Relaxed crystal structures

HfOBr2 (Immm), relaxed in r2SCAN:
{"group": "Immm", "cell": {"a": 3.874, "b": 3.937, "c": 13.521}, "sites": [["Hf", "2a", 0, 0, 0], ["O", "2d", 0.5, 0, 0.5], ["Br", "4j", 0.5, 0, 0.1394]]}

HfOBr2 (Imm2), relaxed in r2SCAN:
{"group": "Imm2", "cell": {"a": 13.579, "b": 3.903, "c": 3.879}, "sites": [["Hf", "2a", 0, 0, 0.97], ["O", "2b", 0, 0.5, 0.0273], ["Br", "4c", 0.1394, 0, 0.4949]]}

ThOBr2 (P63/mmc), relaxed in r2SCAN:
{"group": "P6_3/mmc", "cell": {"a": 3.985, "c": 15.35}, "sites": [["Th", "2c", "1/3", "2/3", 0.25], ["O", "2b", 0, 0, 0.25], ["Br", "4f", "1/3", "2/3", 0.6119]]}

Th2O3Br2 (R-3m), relaxed in r2SCAN:
{"group": "R-3m", "cell": {"a": 4.031, "c": 31.159}, "sites": [["Th", "6c", 0, 0, 0.3771], ["O", "3a", 0, 0, 0], ["O", "6c", 0, 0, 0.2973], ["Br", "6c", 0, 0, 0.1118]]}

PaO2Br (Cmcm), relaxed in r2SCAN:
{"group": "Cmcm", "cell": {"a": 4.173, "b": 20.984, "c": 4.046}, "sites": [["Pa", "4c", 0, 0.0757, 0.25], ["O", "4c", 0, 0.9653, 0.25], ["O", "4c", 0, 0.5763, 0.25], ["Br", "4c", 0, 0.8197, 0.25]]}

Th3O4Br4 (C2/m), relaxed in r2SCAN:
{"group": "C2/m", "cell": {"a": 14.319, "b": 4.012, "c": 10.941, "beta": 117.07}, "sites": [["Th", "2a", 0, 0, 0], ["Th", "4i", 0.7638, 0, 0.1572], ["O", "4i", 0.204, 0, 0.04], ["O", "4i", 0.5953, 0, 0.0933], ["Br", "4i", -0.0018, 0, 0.2703], ["Br", "4i", 0.3041, 0, 0.3782]]}

Th3O5Br2 (C2/m), relaxed in r2SCAN:
{"group": "C2/m", "cell": {"a": 14.876, "b": 4.038, "c": 9.444, "beta": 127.78}, "sites": [["Th", "2a", 0, 0, 0], ["Th", "4i", 0.3746, 0, 0.2084], ["O", "4i", 0.8357, 0, 0.0751], ["O", "4i", 0.4847, 0, 0.1207], ["O", "2d", 0.5, 0, 0.5], ["Br", "4i", 0.2305, 0, 0.3326]]}

ThOBr2 (P21/m), relaxed in r2SCAN:
{"group": "P2_1/m", "cell": {"a": 8.866, "b": 3.937, "c": 6.972, "beta": 115.39}, "sites": [["Th", "2e", 0.8939, 0.25, 0.1323], ["O", "2e", 0.9769, 0.25, 0.8643], ["Br", "2e", 0.3696, 0.25, 0.1448], ["Br", "2e", 0.196, 0.25, 0.5764]]}

AcOBr (P4/nmm), relaxed in PBEsol:
{"group": "P4/nmm", "origin": 2, "cell": {"a": 4.262, "c": 7.434}, "sites": [["Ac", "2c", 0.25, 0.25, 0.1671], ["O", "2a", 0.75, 0.25, 0], ["Br", "2c", 0.25, 0.25, 0.6335]]}
